Relaxed crystal structures

CuAl2SbO6 (P63/mcm), relaxed in r2SCAN+rVV10:
{"group": "P6_3/mcm", "cell": {"a": 5.039, "c": 10.711}, "sites": [["Cu", "2a", 0, 0, 0.25], ["Al", "4d", "1/3", "2/3", 0], ["Sb", "2b", 0, 0, 0], ["O", "12k", 0.3417, 0, 0.0923]]}

CuAl2SbO6 (C2/m), relaxed in r2SCAN+rVV10:
{"group": "C2/m", "cell": {"a": 5.074, "b": 8.807, "c": 5.763, "beta": 101.37}, "sites": [["Sb", "2a", 0, 0, 0], ["Al", "4g", 0, 0.3277, 0], ["Cu", "2d", 0.5, 0, 0.5], ["O", "4i", 0.3888, 0, 0.1766], ["O", "8j", 0.863, 0.1682, 0.1675]]}

CuAl2SbO6 (P1), relaxed in r2SCAN+rVV10:
{"group": "P1", "cell": {"a": 4.942, "b": 4.942, "c": 14.43, "alpha": 93.21, "beta": 83.57, "gamma": 120.01}, "sites": [["O", "1a", 0, 0, 0], ["O", "1a", 0.3325, 0.6671, 0.0071], ["O", "1a", 0.6653, 0.3328, 0.0069], ["Al", "1a", 0.6421, -0.0001, 0.0713], ["Al", "1a", 0.9778, 0.6643, 0.0713], ["Al", "1a", 0.3134, 0.336, 0.0716], ["O", "1a", 0.2613, 0.0008, 0.1409], ["O", "1a", 0.9538, 0.3057, 0.141], ["O", "1a", 0.6491, 0.693, 0.1409], ["Al", "1a", 0.9256, -0.0003, 0.2295], ["O", "1a", 0.5636, -0.0139, 0.2992], ["O", "1a", 0.9165, 0.6741, 0.2993], ["O", "1a", 0.2285, 0.3388, 0.2993], ["Al", "1a", 0.2145, 0.6663, 0.3654], ["Sb", "1a", 0.5483, 0.333, 0.3642], ["O", "1a", 0.1927, -0.0099, 0.4443], ["O", "1a", 0.865, 0.3465, 0.4442], ["O", "1a", 0.5087, 0.6625, 0.4442], ["Sb", "1a", 0.8303, -0.0004, 0.521], ["O", "1a", 0.4754, 0.0103, 0.5992], ["O", "1a", 0.7938, 0.6585, 0.5991], ["O", "1a", 0.1461, 0.3307, 0.5988], ["Sb", "1a", 0.1124, 0.6658, 0.6774], ["Al", "1a", 0.4467, 0.334, 0.6768], ["O", "1a", 0.125, 0.0155, 0.7453], ["O", "1a", 0.7407, 0.3554, 0.7474], ["O", "1a", 0.4006, 0.6295, 0.7474], ["Cu", "1a", 0.0526, 0.0033, 0.873], ["Cu", "1a", 0.707, 0.3384, 0.8762], ["Cu", "1a", 0.3726, 0.6582, 0.8763]]}

CuAl2SbO6 (R3), relaxed in r2SCAN+rVV10:
{"group": "R3", "cell": {"a": 5.038, "c": 13.361}, "sites": [["Sb", "3a", 0, 0, 0.16], ["Cu", "3a", 0, 0, 0.3974], ["Al", "3a", 0, 0, 0.6479], ["Al", "3a", 0, 0, 0.8498], ["O", "9b", 0.3314, -0.0062, 0.2441], ["O", "9b", 0.7, -0.0386, 0.7508]]}

CuAl2SbO6 (Pnnm), relaxed in r2SCAN+rVV10:
{"group": "Pnnm", "cell": {"a": 4.876, "b": 5.13, "c": 8.093}, "sites": [["Cu", "2a", 0, 0, 0], ["Al", "4f", 0, 0.5, 0.3018], ["Sb", "2b", 0, 0, 0.5], ["O", "4g", 0.332, 0.1602, 0], ["O", "8h", 0.2335, 0.1656, 0.3254]]}

LiAl2SbO6 (Pmn21), no spin, relaxed in r2SCAN+rVV10:
{"group": "Pmn2_1", "cell": {"a": 8.136, "b": 5.016, "c": 4.706}, "sites": [["Sb", "2a", 0, 0.7529, 0], ["Al", "4b", 0.1934, 0.2431, -0.003], ["O", "2a", 0, 0.09, 0.1942], ["O", "2a", 0, 0.4086, 0.8166], ["O", "4b", 0.1681, 0.5728, 0.2484], ["O", "4b", 0.1737, 0.9226, 0.7671], ["Li", "2a", 0, 0.3564, 0.4499]]}

CuAl2SbO6 (P-1), relaxed in r2SCAN+rVV10:
{"group": "P-1", "cell": {"a": 4.923, "b": 4.925, "c": 14.488, "alpha": 86.6, "beta": 96.64, "gamma": 119.95}, "sites": [["Sb", "1a", 0, 0, 0], ["O", "2i", 0.3669, 0.0096, 0.0785], ["O", "2i", 0.0167, 0.3298, 0.0785], ["O", "2i", 0.6962, 0.6593, 0.0785], ["Al", "2i", 0.3767, 0.666, 0.1286], ["Al", "2i", 0.7167, 0.3324, 0.1481], ["O", "2i", 0.7066, 0.9756, 0.2219], ["O", "2i", 0.0979, 0.6533, 0.2218], ["O", "2i", 0.4207, 0.3668, 0.222], ["Sb", "2i", 0.0994, -0.002, 0.2945], ["Al", "2i", 0.4398, 0.6642, 0.3147], ["O", "2i", 0.4339, 0.9703, 0.3723], ["O", "2i", 0.1507, 0.333, 0.3719], ["O", "2i", 0.7913, 0.6882, 0.3722], ["Cu", "1f", 0.5, 0, 0.5], ["Cu", "2i", 0.1563, 0.3165, 0.4996]]}

CuAl2SbO6 (Pna21), relaxed in r2SCAN+rVV10:
{"group": "Pna2_1", "cell": {"a": 9.284, "b": 5.05, "c": 8.891}, "sites": [["Al", "4a", 0.1406, 0.9097, 0.078], ["Sb", "4a", 0.1331, 0.911, 0.4266], ["Al", "4a", 0.9496, 0.4092, 0.2508], ["O", "4a", 0.0316, 0.73, 0.2501], ["O", "4a", 0.754, 0.4607, 0.2484], ["O", "4a", 1, 0.1977, 0.0944], ["O", "4a", 0.9875, 0.2046, 0.4143], ["O", "4a", 0.7448, 0.8915, 0.0585], ["O", "4a", 0.7443, 0.9059, 0.4511], ["Cu", "4a", 0.7497, 0.0468, 0.2526]]}

CuAl2SbO6 (P3), relaxed in r2SCAN+rVV10:
{"group": "P3", "cell": {"a": 4.928, "c": 28.52}, "sites": [["O", "1a", 0, 0, 0], ["O", "1b", "1/3", "2/3", 0.0033], ["O", "1c", "2/3", "1/3", 0.0032], ["Al", "3d", 0.664, -0.0001, 0.0358], ["O", "3d", 0.3073, 0.001, 0.0708], ["Al", "1a", 0, 0, 0.1154], ["O", "3d", 0.6605, 0.986, 0.1505], ["Al", "1b", "1/3", "2/3", 0.184], ["Sb", "1c", "2/3", "1/3", 0.1832], ["O", "3d", 0.3362, 0.9907, 0.2236], ["Sb", "1a", 0, 0, 0.2624], ["O", "3d", 0.6621, 0.0084, 0.301], ["Sb", "1b", "1/3", "2/3", 0.3418], ["Al", "1c", "2/3", "1/3", 0.34], ["O", "3d", 0.3377, 0.0158, 0.3739], ["Al", "1a", 0, 0, 0.4118], ["O", "3d", 0.6626, 0.9844, 0.4496], ["Al", "1b", "1/3", "2/3", 0.4835], ["Sb", "1c", "2/3", "1/3", 0.4818], ["O", "3d", 0.3387, 0.9913, 0.5226], ["Sb", "1a", 0, 0, 0.5611], ["O", "3d", 0.6698, 0.0106, 0.6005], ["Sb", "1b", "1/3", "2/3", 0.64], ["Al", "1c", "2/3", "1/3", 0.6396], ["O", "3d", 0.3687, 0.0155, 0.6749], ["Cu", "3d", 0.3415, 0.0035, 0.7394], ["O", "3d", 0.3332, 0, 0.8045], ["Al", "3d", 0.6664, 0, 0.8382], ["O", "1a", 0, 0, 0.8715], ["O", "1b", "1/3", "2/3", 0.8721], ["O", "1c", "2/3", "1/3", 0.8721], ["Cu", "1a", 0, 0, 0.9361], ["Cu", "1b", "1/3", "2/3", 0.9375], ["Cu", "1c", "2/3", "1/3", 0.9375]]}

CuAl2SbO6 (P1), relaxed in r2SCAN+rVV10:
{"group": "P1", "cell": {"a": 5.869, "b": 4.737, "c": 29.436, "alpha": 87.84, "beta": 90.37, "gamma": 90.05}, "sites": [["O", "1a", 0, 0, 0], ["O", "1a", 0.5008, -0.004, 0.0041], ["O", "1a", 0.2545, 0.4937, 0.0033], ["O", "1a", 0.7462, 0.495, 0.0036], ["Al", "1a", 0.001, 0.3302, 0.0349], ["Al", "1a", 0.5021, 0.3147, 0.039], ["Al", "1a", 0.2487, 0.8261, 0.0327], ["Al", "1a", 0.7541, 0.8264, 0.0335], ["O", "1a", 0.0037, 0.6693, 0.0681], ["O", "1a", 0.5012, 0.6398, 0.0711], ["O", "1a", 0.2322, 0.1386, 0.0689], ["O", "1a", 0.7732, 0.139, 0.0691], ["Al", "1a", 0.0147, 0.9484, 0.1129], ["Al", "1a", 0.494, 0.6419, 0.1322], ["O", "1a", 0.0081, 0.2498, 0.1546], ["O", "1a", 0.4968, 0.3085, 0.1623], ["O", "1a", 0.2543, 0.8268, 0.1477], ["O", "1a", 0.7543, 0.8124, 0.146], ["Al", "1a", 0.2472, 0.1077, 0.1921], ["Sb", "1a", 0.7587, 0.107, 0.1922], ["O", "1a", 0.0081, 0.9191, 0.2258], ["O", "1a", 0.4938, 0.9243, 0.2235], ["O", "1a", 0.2423, 0.4137, 0.2367], ["O", "1a", 0.7606, 0.4233, 0.2353], ["Al", "1a", -0.001, 0.5962, 0.2671], ["Sb", "1a", 0.4992, 0.591, 0.2673], ["O", "1a", 0.2402, 0.7576, 0.2999], ["O", "1a", 0.7529, 0.7667, 0.2986], ["O", "1a", -0.0101, 0.2663, 0.313], ["O", "1a", 0.5065, 0.2579, 0.3113], ["Sb", "1a", 0.2459, 0.073, 0.3428], ["Al", "1a", 0.7457, 0.0708, 0.3427], ["O", "1a", -0.0145, 0.8873, 0.3749], ["O", "1a", 0.501, 0.8809, 0.3738], ["O", "1a", 0.2535, 0.3831, 0.3873], ["O", "1a", 0.7363, 0.3755, 0.3886], ["Sb", "1a", -0.0074, 0.555, 0.4184], ["Al", "1a", 0.4927, 0.5576, 0.4183], ["O", "1a", 0.2479, 0.734, 0.4493], ["O", "1a", 0.7325, 0.7259, 0.4505], ["O", "1a", 0, 0.2232, 0.4627], ["O", "1a", 0.4836, 0.2305, 0.4642], ["Al", "1a", 0.2397, 0.0352, 0.4939], ["Sb", "1a", 0.7396, 0.0384, 0.494], ["O", "1a", -0.0056, 0.8446, 0.525], ["O", "1a", 0.4805, 0.8514, 0.5263], ["O", "1a", 0.2289, 0.3427, 0.5384], ["O", "1a", 0.7464, 0.3517, 0.5383], ["Al", "1a", -0.0092, 0.5222, 0.5689], ["Sb", "1a", 0.4819, 0.5171, 0.5695], ["O", "1a", 0.2291, 0.6848, 0.6028], ["O", "1a", 0.744, 0.6836, 0.6015], ["O", "1a", -0.0127, 0.1748, 0.6113], ["O", "1a", 0.489, 0.1659, 0.6104], ["Sb", "1a", 0.2352, 0.9996, 0.6502], ["Sb", "1a", 0.7428, 0.9977, 0.6502], ["O", "1a", -0.01, 0.7831, 0.6808], ["O", "1a", 0.4897, 0.786, 0.6792], ["O", "1a", 0.2432, 0.3017, 0.6891], ["O", "1a", 0.7377, 0.3002, 0.6891], ["Cu", "1a", -0.0082, 0.7286, 0.7456], ["Cu", "1a", 0.4921, 0.7296, 0.7449], ["Cu", "1a", 0.2449, 0.2375, 0.749], ["Cu", "1a", 0.7395, 0.2374, 0.749], ["O", "1a", -0.006, 0.708, 0.81], ["O", "1a", 0.4941, 0.7088, 0.8099], ["O", "1a", 0.2448, 0.21, 0.8115], ["O", "1a", 0.7434, 0.21, 0.8115], ["Al", "1a", -0.0049, 0.3676, 0.8434], ["Al", "1a", 0.4952, 0.3674, 0.8437], ["Al", "1a", 0.2456, 0.8661, 0.8429], ["Al", "1a", 0.7446, 0.8661, 0.8429], ["O", "1a", -0.0038, 0.0236, 0.8757], ["O", "1a", 0.4962, 0.0238, 0.8767], ["O", "1a", 0.2463, 0.5263, 0.8766], ["O", "1a", 0.7461, 0.5263, 0.8766], ["Cu", "1a", -0.0023, 0.0135, 0.9379], ["Cu", "1a", 0.4988, 0.0137, 0.9399], ["Cu", "1a", 0.2524, 0.511, 0.9397], ["Cu", "1a", 0.744, 0.512, 0.9398]]}

CuAl2SbO6 (P-1), relaxed in r2SCAN+rVV10:
{"group": "P-1", "cell": {"a": 5.818, "b": 6.453, "c": 22.256, "alpha": 92.03, "beta": 85.16, "gamma": 90.47}, "sites": [["Al", "2i", 0.973, 0.758, 0.0728], ["Sb", "2i", 0.4869, 0.7571, 0.0723], ["Al", "2i", 0.2214, 0.2566, 0.0736], ["Sb", "2i", 0.7374, 0.2571, 0.0725], ["O", "2i", 0.9853, 0.0582, 0.0725], ["O", "2i", 0.4709, 0.0661, 0.0701], ["O", "2i", 0.9862, 0.4569, 0.0753], ["O", "2i", 0.4708, 0.4476, 0.0731], ["O", "2i", 0.2381, 0.7473, 0.0172], ["O", "2i", 0.7553, 0.7471, 0.0147], ["O", "2i", 0.2047, 0.7696, 0.1279], ["O", "2i", 0.7172, 0.7689, 0.1305], ["Sb", "2i", 0.1931, 0.7679, 0.2172], ["Al", "2i", 0.6793, 0.7657, 0.2184], ["Sb", "2i", 0.9303, 0.2692, 0.2187], ["Al", "2i", 0.4255, 0.2715, 0.2184], ["O", "2i", 0.928, 0.5767, 0.2141], ["O", "2i", 0.4414, 0.5687, 0.2141], ["O", "2i", 0.926, 0.9592, 0.222], ["O", "2i", 0.4412, 0.9686, 0.2215], ["O", "2i", 0.2047, 0.2563, 0.1616], ["O", "2i", 0.6888, 0.2565, 0.1619], ["O", "2i", 0.1624, 0.2883, 0.2777], ["O", "2i", 0.6499, 0.288, 0.2749], ["O", "2i", 0.1684, 0.7499, 0.3064], ["O", "2i", 0.6699, 0.748, 0.3044], ["Al", "2i", 0.9018, 0.7231, 0.3542], ["Al", "2i", 0.4133, 0.7201, 0.3544], ["O", "2i", 0.9091, 0.9668, 0.4001], ["O", "2i", 0.4101, 0.9666, 0.3997], ["O", "2i", 0.1521, 0.6402, 0.4073], ["O", "2i", 0.651, 0.6407, 0.4083], ["Al", "2i", 0.1396, 0.8992, 0.4525], ["Al", "2i", 0.6395, 0.9003, 0.4529], ["O", "2i", 0.1282, 0.1605, 0.4946], ["O", "2i", 0.6286, 0.1603, 0.4949], ["Cu", "2i", 0.1402, 0.3999, 0.4503], ["Cu", "2i", 0.6411, 0.3989, 0.4504], ["Cu", "2i", 0.0374, 0.1733, 0.3488], ["Cu", "2i", 0.5385, 0.1627, 0.3448]]}

AlSbO4 (P2/c), no spin, relaxed in r2SCAN+rVV10:
{"group": "P2/c", "cell": {"a": 4.452, "b": 5.441, "c": 4.919, "beta": 90.29}, "sites": [["Al", "2f", 0.5, 0.6475, 0.25], ["Sb", "2e", 0, 0.1729, 0.25], ["O", "4g", 0.237, 0.1158, 0.5875], ["O", "4g", 0.2763, 0.3936, 0.0728]]}

CuAl2SbO6 (P-1), relaxed in r2SCAN+rVV10:
{"group": "P-1", "cell": {"a": 5.562, "b": 4.951, "c": 28.992, "alpha": 89.87, "beta": 90.09, "gamma": 89.61}, "sites": [["Sb", "2i", 0.1693, 0.2497, -0.0002], ["O", "2i", 0.1173, 0.5862, 0.0361], ["O", "2i", 0.8835, 0.087, 0.036], ["O", "2i", 0.3919, 0.0734, 0.0418], ["O", "2i", 0.6085, 0.573, 0.0417], ["Al", "2i", 0.6449, 0.2484, 0.0756], ["Al", "2i", 0.357, 0.749, 0.0758], ["O", "2i", 0.3935, 0.4244, 0.11], ["O", "2i", 0.6109, 0.9239, 0.1094], ["O", "2i", 0.1197, 0.9102, 0.1157], ["O", "2i", 0.8839, 0.4114, 0.1155], ["Sb", "2i", 0.1711, 0.2477, 0.1517], ["Sb", "2i", 0.8337, 0.748, 0.1514], ["O", "2i", 0.1163, 0.5805, 0.1887], ["O", "2i", 0.8831, 0.0854, 0.1866], ["O", "2i", 0.3951, 0.0686, 0.1927], ["O", "2i", 0.6084, 0.5818, 0.1941], ["Al", "2i", 0.6416, 0.2494, 0.2226], ["Al", "2i", 0.3594, 0.7472, 0.2313], ["O", "2i", 0.3938, 0.4078, 0.2643], ["O", "2i", 0.6191, 0.9439, 0.2641], ["O", "2i", 0.1258, 0.9202, 0.2658], ["O", "2i", 0.8587, 0.39, 0.2682], ["Al", "2i", 0.6032, 0.2631, 0.3126], ["Al", "2i", 0.144, 0.2456, 0.3013], ["Sb", "2i", 0.8715, 0.7476, 0.3015], ["O", "2i", 0.1113, 0.5555, 0.337], ["O", "2i", 0.872, 0.0863, 0.3375], ["O", "2i", 0.3645, 0.1096, 0.3403], ["O", "2i", 0.6268, 0.5848, 0.3402], ["Cu", "2i", 0.1237, 0.5768, 0.4012], ["Cu", "2i", 0.8781, 0.0804, 0.4027], ["Cu", "2i", 0.3671, 0.0891, 0.4028], ["Cu", "2i", 0.625, 0.5951, 0.4034], ["O", "2i", 0.1247, 0.5838, 0.4661], ["O", "2i", 0.8749, 0.0839, 0.4667], ["O", "2i", 0.3748, 0.0828, 0.4666], ["O", "2i", 0.6251, 0.584, 0.467], ["Al", "2i", 0.1247, 0.2507, 0.4999], ["Al", "2i", 0.6253, 0.2497, 0.5001]]}

CuAl2SbO6 (I41/amd), relaxed in r2SCAN+rVV10:
{"group": "I4_1/amd", "origin": 2, "cell": {"a": 5.975, "c": 24.53}, "sites": [["Sb", "8c", 0, 0, 0], ["Al", "16h", 0, 1.0041, 0.3369], ["Cu", "8e", 0, 0.25, 0.1905], ["O", "16h", 0, 0.9803, 0.2537], ["O", "16h", 0, 0.0412, 0.0791], ["O", "16h", 0, 0.0448, 0.4125]]}

CuAl2SbO6 (P-1), relaxed in r2SCAN+rVV10:
{"group": "P-1", "cell": {"a": 5.544, "b": 5.014, "c": 29.215, "alpha": 94.6, "beta": 89.97, "gamma": 90.03}, "sites": [["Sb", "2i", 0.1675, 0.2501, 0], ["O", "2i", 0.1177, 0.6034, 0.0357], ["O", "2i", 0.8822, 0.1031, 0.0357], ["O", "2i", 0.3909, 0.0933, 0.0414], ["O", "2i", 0.6087, 0.5939, 0.0414], ["Al", "2i", 0.642, 0.2844, 0.075], ["Al", "2i", 0.3576, 0.7847, 0.0751], ["O", "2i", 0.39, 0.475, 0.1086], ["O", "2i", 0.6086, 0.9762, 0.1091], ["O", "2i", 0.1184, 0.966, 0.1145], ["O", "2i", 0.8799, 0.4672, 0.1142], ["Sb", "2i", 0.1633, 0.3211, 0.1498], ["Sb", "2i", 0.8343, 0.8201, 0.1504], ["O", "2i", 0.1176, 0.6693, 0.1859], ["O", "2i", 0.8797, 0.1738, 0.1856], ["O", "2i", 0.3809, 0.1709, 0.1929], ["O", "2i", 0.6072, 0.6674, 0.1914], ["Al", "2i", 0.6305, 0.3587, 0.2232], ["Al", "2i", 0.3647, 0.8634, 0.2263], ["O", "2i", 0.406, 0.5675, 0.2636], ["O", "2i", 0.6182, 0.0571, 0.2588], ["O", "2i", 0.118, -0.0527, 0.267], ["O", "2i", 0.8617, 0.4911, 0.2691], ["Al", "2i", 0.1413, 0.6596, 0.3035], ["Al", "2i", 0.6049, 0.6394, 0.3137], ["Sb", "2i", 0.88, 0.157, 0.3021], ["O", "2i", 0.1229, 0.3629, 0.337], ["O", "2i", 0.6353, 0.3402, 0.3417], ["O", "2i", 0.3675, 0.8134, 0.3418], ["O", "2i", 0.866, 0.8349, 0.3371], ["Cu", "2i", 0.1293, 0.3748, 0.4014], ["Cu", "2i", 0.6286, 0.3614, 0.4043], ["Cu", "2i", 0.3685, 0.8665, 0.4036], ["Cu", "2i", 0.8739, 0.8733, 0.4029], ["O", "2i", 0.1249, 0.4003, 0.4662], ["O", "2i", 0.6256, 0.4011, 0.4674], ["O", "2i", 0.3747, 0.9023, 0.4671], ["O", "2i", 0.8752, 0.9006, 0.4668], ["Al", "2i", 0.1243, 0.7493, 0.4999], ["Al", "2i", 0.6255, 0.7504, 0.5002]]}

Cu4Al9Sb3O22F2 (P-1), no spin, relaxed in r2SCAN+rVV10:
{"group": "P-1", "cell": {"a": 5.509, "b": 4.959, "c": 29.343, "alpha": 95, "beta": 89.92, "gamma": 89.76}, "sites": [["Sb", "2i", 0.17, 0.2498, -0.0001], ["O", "2i", 0.1166, 0.6051, 0.0358], ["O", "2i", 0.8828, 0.1052, 0.0358], ["O", "2i", 0.3918, 0.0943, 0.0417], ["O", "2i", 0.6073, 0.595, 0.0416], ["Al", "2i", 0.6437, 0.2873, 0.0753], ["Al", "2i", 0.355, 0.7883, 0.0755], ["O", "2i", 0.3909, 0.4809, 0.109], ["O", "2i", 0.6072, 0.9814, 0.1096], ["O", "2i", 0.116, 0.9699, 0.1151], ["O", "2i", 0.8801, 0.4717, 0.1147], ["Sb", "2i", 0.1649, 0.3279, 0.1501], ["Sb", "2i", 0.83, 0.8257, 0.1514], ["O", "2i", 0.1148, 0.6774, 0.1871], ["O", "2i", 0.8803, 0.1822, 0.1864], ["O", "2i", 0.3814, 0.1769, 0.1928], ["O", "2i", 0.6047, 0.6727, 0.1927], ["Al", "2i", 0.6339, 0.3592, 0.2235], ["Al", "2i", 0.3621, 0.8829, 0.2282], ["O", "2i", 0.4002, 0.5649, 0.2634], ["O", "2i", 0.6135, 1.0639, 0.2601], ["O", "2i", 0.1091, -0.0328, 0.2695], ["O", "2i", 0.8592, 0.4959, 0.2723], ["Al", "2i", 0.1346, 0.6631, 0.2974], ["Al", "2i", 0.599, 0.6143, 0.3126], ["Al", "2i", 0.865, 0.1607, 0.2957], ["F", "2i", 0.1204, 0.3508, 0.3347], ["O", "2i", 0.6682, 0.3301, 0.3424], ["O", "2i", 0.3545, 0.787, 0.3422], ["F", "2i", 0.8537, 0.8474, 0.3373], ["Cu", "2i", 0.1314, 0.37, 0.4012], ["Cu", "2i", 0.6411, 0.3578, 0.4035], ["Cu", "2i", 0.3622, 0.8557, 0.4033], ["Cu", "2i", 0.8721, 0.8774, 0.4042], ["O", "2i", 0.1251, 0.3996, 0.4661], ["O", "2i", 0.6257, 0.3999, 0.467], ["O", "2i", 0.3755, 0.9003, 0.4667], ["O", "2i", 0.8746, 0.8996, 0.4674], ["Al", "2i", 0.125, 0.7487, 0.4999], ["Al", "2i", 0.6247, 0.7502, 0.5005]]}

CuAl2SbO6 (C2/m), relaxed in r2SCAN+rVV10:
{"group": "C2/m", "cell": {"a": 21.888, "b": 3.032, "c": 6.379, "beta": 101.66}, "sites": [["Cu", "4i", 0.2112, 0, 0.075], ["Al", "4i", 0.1986, 0, 0.5733], ["Al", "4i", 0.424, 0, 0.7007], ["Sb", "4i", 0.0708, 0, 0.7931], ["O", "4i", 0.0192, 0, 0.2413], ["O", "4i", 0.1319, 0, 0.3627], ["O", "4i", 0.1606, 0, 0.8056], ["O", "4i", 0.258, 0, 0.3569], ["O", "4i", 0.4193, 0, 0.9965], ["O", "4i", 0.4352, 0, 0.4125]]}

CuAl2SbO6 (P-1), no spin, relaxed in r2SCAN+rVV10:
{"group": "P-1", "cell": {"a": 5.924, "b": 6.387, "c": 21.671, "alpha": 94.83, "beta": 86.03, "gamma": 90.01}, "sites": [["Al", "2i", 0.9769, 0.7733, 0.0755], ["Sb", "2i", 0.4909, 0.7736, 0.0754], ["Al", "2i", 0.2263, 0.2749, 0.0736], ["Sb", "2i", 0.7428, 0.274, 0.0729], ["O", "2i", 0.989, 0.0759, 0.0779], ["O", "2i", 0.4759, 0.0845, 0.0758], ["O", "2i", 0.9907, 0.4726, 0.0724], ["O", "2i", 0.4773, 0.4622, 0.0699], ["O", "2i", 0.2396, 0.7644, 0.0187], ["O", "2i", 0.7544, 0.7633, 0.016], ["O", "2i", 0.2132, 0.7787, 0.132], ["O", "2i", 0.7244, 0.7792, 0.1344], ["Sb", "2i", 0.2058, 0.8303, 0.2245], ["Al", "2i", 0.6898, 0.8327, 0.2246], ["Sb", "2i", 0.9498, 0.3237, 0.2211], ["Al", "2i", 0.444, 0.3227, 0.2216], ["O", "2i", 0.9397, 0.6354, 0.2314], ["O", "2i", 0.4499, 0.6266, 0.2303], ["O", "2i", 0.9431, 0.0141, 0.2138], ["O", "2i", 0.4555, 0.0246, 0.214], ["O", "2i", 0.2178, 0.322, 0.164], ["O", "2i", 0.7018, 0.3236, 0.165], ["O", "2i", 0.1863, 0.3108, 0.282], ["O", "2i", 0.68, 0.3147, 0.2809], ["O", "2i", 0.1708, 0.9151, 0.3136], ["O", "2i", 0.6732, 0.9118, 0.3093], ["Al", "2i", 0.1629, 0.1753, 0.3533], ["Al", "2i", 0.6628, 0.164, 0.3503], ["O", "2i", 0.1507, 0.4467, 0.3992], ["O", "2i", 0.6503, 0.4477, 0.3981], ["O", "2i", 0.8995, 0.1361, 0.4003], ["O", "2i", 0.4014, 0.1356, 0.4003], ["Al", "2i", 0.8855, 0.3989, 0.4503], ["Al", "2i", 0.3896, 0.3984, 0.4502], ["O", "2i", 0.8757, 0.6643, 0.4956], ["O", "2i", 0.3764, 0.6641, 0.4956], ["Cu", "2i", 0.1614, 0.6899, 0.3603], ["Cu", "2i", 0.6597, 0.689, 0.3566], ["Cu", "2i", 0.8845, 0.893, 0.4468], ["Cu", "2i", 0.3924, 0.8933, 0.447]]}
